Relaxed surfaces of B5CSi (C2/m)

Miller indices refer to the conventional cell with roughly a = 10.3 Å, b = 6.1 Å, c = 5.3 Å, beta = 131.5°. A slab's termination, or an adsorbate's site, needn't be the most stable one. Unless it was free, the lattice is the bulk crystal's, which may come from another functional.

A (001) slab (30 B, 6 C and 6 Si atoms), relaxed in r2SCAN with the first 14 atoms held:
42
Lattice="5.9644 0 0 -2.8519 5.2384 0 0 0 24.9682" pbc="T T F"
Si -2.794 5.204 10.8
B 1.716 0.902 11.312
C 4.445 0.903 11.267
B 3.141 3.3 11.312
B 3.14 0.056 11.913
B 4.565 2.454 11.913
C 1.836 2.453 11.958
Si 0.259 3.39 12.424
B 2.231 1.123 13.004
B 4.075 1.122 12.997
B 3.193 2.742 13.004
B 1.082 0.452 14.161
B 5.202 0.453 14.168
B 3.233 4.072 14.161
Si 2.992 1.766 7.037
C 1.432 2.693 7.441
B -1.274 2.773 7.418
B 0.068 5.031 7.418
B 0.168 1.88 7.93
B 1.542 4.192 7.93
C -1.169 4.238 8.049
Si -2.773 5.192 8.419
B -0.742 2.898 9.098
B 1.081 2.902 9.114
B 0.213 4.505 9.098
B 3.091 0.619 10.224
B 4.047 2.227 10.224
B 2.198 2.238 10.251
Si 0.214 3.417 14.749
C -1.374 4.36 15.162
B 0.176 1.517 15.261
B 1.865 4.358 15.261
B 1.577 0.641 15.871
C 4.842 0.667 15.91
B 3.304 3.547 15.871
Si 3.247 1.614 16.165
B 0.199 0.933 16.987
B -1.736 4.576 16.979
B 2.389 4.617 16.987
B -0.446 3.809 17.74
B 0.459 2.382 17.808
B 1.239 3.697 17.808

A (111) slab (40 B, 8 C and 8 Si atoms), relaxed in r2SCAN:
56
Lattice="5.9644 0 0 -0.1164 8.0491 0 0 0 22.914" pbc="T T F"
B 2.917 2.091 6.803
C 1.752 3.08 7.039
B 4.339 3.084 6.96
B 2.14 4.58 7.283
B 3.871 4.631 7.399
B 0.031 7.098 7.426
Si 3.015 0.321 7.513
Si 0.117 2.453 7.601
B 0.97 5.751 7.893
B 4.979 5.779 7.976
B 3.056 3.174 8.156
C 1.369 7.497 8.237
B 4.554 7.528 8.227
B 0.142 0.516 8.304
B 0.03 5.404 9.406
B 1.476 6.435 9.522
C 4.679 6.494 9.59
B 3.098 2.596 9.747
B 1.083 0.11 9.831
B 5.201 0.114 9.825
Si 0.04 3.463 9.825
Si 3.115 5.858 10.434
B 2.21 1.231 10.548
B 4.062 1.236 10.547
B 0.082 6.721 10.6
B 1.701 2.91 10.787
C 4.45 2.893 10.767
B 3.137 3.947 10.904
B 3.144 0.842 12.01
C 1.831 1.896 12.147
B 4.58 1.879 12.127
B 0.118 6.117 12.314
B 2.219 3.554 12.367
B 4.071 3.558 12.366
Si 3.049 6.98 12.48
Si 0.276 1.327 13.089
B 1.079 4.675 13.089
B 5.198 4.679 13.083
B 3.183 2.193 13.167
C 1.485 6.344 13.324
B 4.689 6.403 13.392
B 0.17 7.434 13.508
B 0.175 4.273 14.61
B 1.61 5.31 14.687
C 4.795 5.341 14.677
B 3.225 1.615 14.758
B 1.186 7.06 14.938
B 5.194 7.087 15.021
Si 0.199 2.336 15.313
Si 3.266 4.468 15.401
B 2.409 0.158 15.515
B 0.169 5.74 15.488
B 4.141 0.209 15.631
C 4.529 1.71 15.875
B 1.942 1.705 15.954
B 3.364 2.698 16.111

A (10-1) slab (40 B, 8 C and 8 Si atoms), relaxed in r2SCAN:
56
Lattice="6.0934 0 0 0 7.8332 0 0 0 23.1084" pbc="T T F"
C 0 1.375 7.018
B 1.275 0.494 7.067
B 4.818 0.494 7.067
B 3.047 4.275 7.426
B 0.843 6.681 7.451
B 5.251 6.681 7.451
Si 0 3.032 7.63
Si 3.047 1.075 7.719
B 2.072 5.605 7.998
B 4.022 5.605 7.998
B 0 0.209 8.275
B 1.65 3.877 8.27
B 4.443 3.877 8.27
C 3.047 2.928 8.442
C 3.047 5.918 9.446
B 1.647 4.998 9.644
B 4.447 4.998 9.644
B 0 0.786 9.857
B 2.097 3.28 9.906
B 3.996 3.28 9.906
Si 3.047 7.763 9.862
B 0.942 2.156 10.616
B 5.152 2.156 10.616
Si 0 5.563 10.564
B 3.047 4.669 10.687
B 1.41 0.47 10.867
B 4.683 0.47 10.867
C 0 7.378 11.094
C 0 2.515 12.014
B 1.41 1.591 12.241
B 4.683 1.591 12.241
B 3.047 5.224 12.421
Si 0 4.331 12.545
B 0.942 7.737 12.492
B 5.152 7.737 12.492
Si 3.047 2.131 13.246
B 2.097 6.614 13.203
B 3.996 6.614 13.203
B 0 1.274 13.251
B 1.647 4.895 13.464
B 4.447 4.895 13.464
C 3.047 3.976 13.663
C 3.047 6.966 14.667
B 0 1.852 14.834
B 1.65 6.017 14.838
B 4.443 6.017 14.838
B 2.072 4.288 15.11
B 4.022 4.288 15.11
Si 3.047 0.985 15.389
Si 0 6.862 15.478
B 0.843 3.212 15.657
B 5.251 3.212 15.657
B 3.047 5.618 15.682
B 1.275 1.567 16.042
B 4.818 1.567 16.042
C 0 0.685 16.09

A (100) slab (30 B, 6 C and 6 Si atoms), relaxed in r2SCAN with the first 14 atoms held:
42
Lattice="5.2604 0 0 0 6.0934 0 0 0 24.7387" pbc="T T F"
Si 0.251 3.047 10.701
B 4.5 1.395 11.072
B 4.5 4.699 11.072
B 1.969 0 11.39
B 0.224 0 11.595
B 2.953 1.395 11.914
B 2.953 4.699 11.914
Si 1.942 3.047 12.285
B 4.438 0.942 12.788
B 4.438 5.152 12.788
C 2.98 0 12.858
B 4.878 2.105 14.038
C 1.076 3.047 13.968
B 4.878 3.988 14.038
Si 3.277 0 6.998
B 2.519 1.85 7.157
B 2.519 4.244 7.157
B 0.131 3.047 7.687
B 3.623 3.047 7.734
B 1.077 1.664 8.036
B 1.077 4.43 8.036
Si 0.037 0 8.393
B 2.571 2.084 8.939
B 2.571 4.009 8.939
C 1.163 3.047 9.067
C 4.472 0 10.122
B 3.017 0.935 10.194
B 3.017 5.159 10.194
Si 2.132 0 14.532
B 1.1 1.643 14.906
B 1.1 4.451 14.906
B 3.85 3.047 15.271
B 2.101 3.047 15.386
B 4.815 1.673 15.808
B 4.815 4.42 15.808
Si 3.797 0 16.152
B 1.028 2.191 16.604
B 1.028 3.902 16.604
C 4.812 3.047 16.766
B 1.878 1.122 17.529
B 1.878 4.971 17.529
C 2.684 0 17.802

A (11-1) slab (30 B, 6 C and 6 Si atoms), relaxed in r2SCAN with the first 14 atoms held:
42
Lattice="5.2446 0 0 -0.1641 5.9622 0 0 0 24.9519" pbc="T T F"
Si 1.716 0.017 10.797
C 2.641 1.621 11.194
B 2.599 4.349 11.164
B 5.124 2.942 11.431
B 1.627 2.95 11.666
B 4.152 1.542 11.933
C 4.11 4.271 11.903
Si 5.036 5.874 12.3
B 2.721 2.018 12.883
B 2.676 3.862 12.879
B 4.219 2.969 12.966
B 0.663 5.869 14.068
B 2.325 0.858 14.151
B 2.206 4.976 14.155
Si 3.614 3.023 7.055
B 4.631 1.37 7.231
C 4.383 4.664 7.323
B 3.428 5.945 7.647
B 1.85 0.085 7.741
C 0.782 1.296 7.969
B 0.57 4.601 7.951
Si 1.634 2.948 8.282
B 4.561 0.939 8.948
B 4.418 5.003 8.986
B 0.612 5.949 9.082
B 2.532 2.936 10.107
B 4.079 2.044 10.214
B 4.029 3.878 10.231
Si 5.059 2.961 14.729
B 0.89 1.344 15.079
C 0.76 4.561 15.095
B 3.23 5.88 15.431
B 4.984 5.897 15.572
C 2.389 1.256 15.874
B 2.249 4.468 15.921
Si 3.368 2.859 16.338
B 0.936 0.826 16.799
B 0.767 4.996 16.786
B 2.256 5.903 16.884
B 0.035 1.912 17.705
B -0.067 3.883 17.721
B 4.189 2.843 18.224

A (22-1) slab (40 B, 8 C and 8 Si atoms), relaxed in r2SCAN:
56
Lattice="5.9644 0 0 -2.824 8.0571 0 0 0 22.5953" pbc="T T F"
C 1.343 4.138 6.917
B 1.046 5.733 6.982
Si 3.082 1.154 7.139
B -1.242 4.307 7.127
B -0.674 5.878 7.174
B 0.024 0.065 7.349
B 0.208 3.135 7.312
Si 2.992 3.465 7.445
B 2.246 6.76 7.804
B -1.838 6.823 7.928
C 4.651 0.54 8.048
B 0.153 4.638 7.982
B 1.473 0.5 8.086
B 0.085 1.63 8.084
B 1.71 7.577 9.39
B 3.091 6.455 9.454
C -1.513 7.569 9.473
B 0.94 1.229 9.631
B 5.043 1.232 9.618
B 3.034 3.482 9.576
Si 0.102 4.625 9.896
Si 0.074 6.904 10.256
B 3.118 7.971 10.366
B 2.072 2.246 10.475
B 3.895 2.222 10.481
B 3.05 5.037 10.501
B 4.406 3.916 10.611
C 1.719 3.966 10.588
C 4.274 3 12.007
B 1.586 3.05 11.984
B 2.942 1.929 12.094
B 2.097 4.744 12.114
B 3.92 4.72 12.12
B 0.051 7.053 12.229
Si 5.918 0.062 12.339
Si -0.074 2.342 12.699
B 2.958 3.485 13.02
B -0.912 5.737 12.964
B 0.949 5.734 12.978
B 2.902 0.512 13.141
C -1.283 7.454 13.123
B 1.459 7.446 13.205
B -0.057 5.337 14.511
C 1.341 6.426 14.547
B -1.445 6.466 14.51
B -0.125 2.328 14.613
B 1.866 0.143 14.667
B 3.747 0.206 14.791
Si 3.001 3.501 15.151
B 0.004 6.901 15.246
B -0.18 3.831 15.283
B 0.702 1.088 15.421
B 1.27 2.66 15.468
Si 2.91 5.812 15.457
B 4.947 1.233 15.614
C 4.649 2.828 15.678
